Relaxed structures: Im-3m K(111) on Fm-3m Ag(111)

1 cell of K(111) on 7 of Ag(111), with [1-10] along [2-31]; the film is strained by +1.8% and +1.8% in the plane and −0.5% along its normal. The learned potential PET-MAD placed the film on the substrate, for up to three pairs of terminations. DFT then relaxed up to 6 Å on each side of the interface, with the rest of the substrate held and the rest of the film rigid, and the same atoms of each slab alone.

The interface (Ag35K8), relaxed in r2SCAN+rVV10:
43
Lattice="-1.4434 7.5003 0 -5.7737 -5.0002 0 0 0 34.56" pbc="T T F"
Ag -5.772 -3.334 6.66
Ag -4.329 -0.834 6.66
Ag -1.442 -0.834 6.66
Ag -5.772 1.666 6.66
Ag -2.886 1.666 6.66
Ag -4.329 4.166 6.66
Ag -1.442 4.166 6.66
Ag -4.329 -2.504 9.019
Ag -5.773 -0.004 9.019
Ag -2.886 -0.004 9.019
Ag -4.329 2.496 9.019
Ag -1.442 2.496 9.019
Ag -2.886 4.996 9.019
Ag -1.442 7.497 9.019
Ag -5.774 -1.667 11.369
Ag -2.887 -1.667 11.369
Ag -4.33 0.833 11.369
Ag -1.443 0.833 11.369
Ag -5.774 3.333 11.369
Ag -2.887 3.333 11.369
Ag -1.443 5.834 11.369
Ag -5.761 -3.323 13.678
Ag -4.328 -0.827 13.733
Ag -1.453 -0.84 13.705
Ag -5.755 1.662 13.709
Ag -2.881 1.674 13.718
Ag -4.313 4.163 13.73
Ag -1.438 4.188 13.726
Ag -0.007 0.008 15.984
Ag -1.399 2.509 16.033
Ag -4.316 -2.528 16.067
Ag -5.776 0.005 16.145
Ag -2.866 0.028 16.102
Ag -4.337 2.487 16.122
Ag -2.889 5.014 16.15
K -4.053 -1.124 18.977
K -6.923 2.048 19.047
K -2.536 2.913 18.968
K -4.646 4.182 22.561
K -1.776 0.835 23.491
K -6.104 0.007 25.274
K -4.658 4.183 26.594
K -1.774 0.864 27.853

The strained slab of Im-3m K(111) alone (K8), relaxed in r2SCAN+rVV10:
8
Lattice="-1.4434 7.5003 0 -5.7737 -5.0002 0 0 0 23.04" pbc="T T F"
K -4.641 4.192 6.526
K -1.761 0.846 7.701
K -6.098 0 9.134
K -4.656 4.176 10.894
K -1.781 0.837 12.153
K -6.109 0.01 13.935
K -4.663 4.185 15.255
K -1.779 0.866 16.514
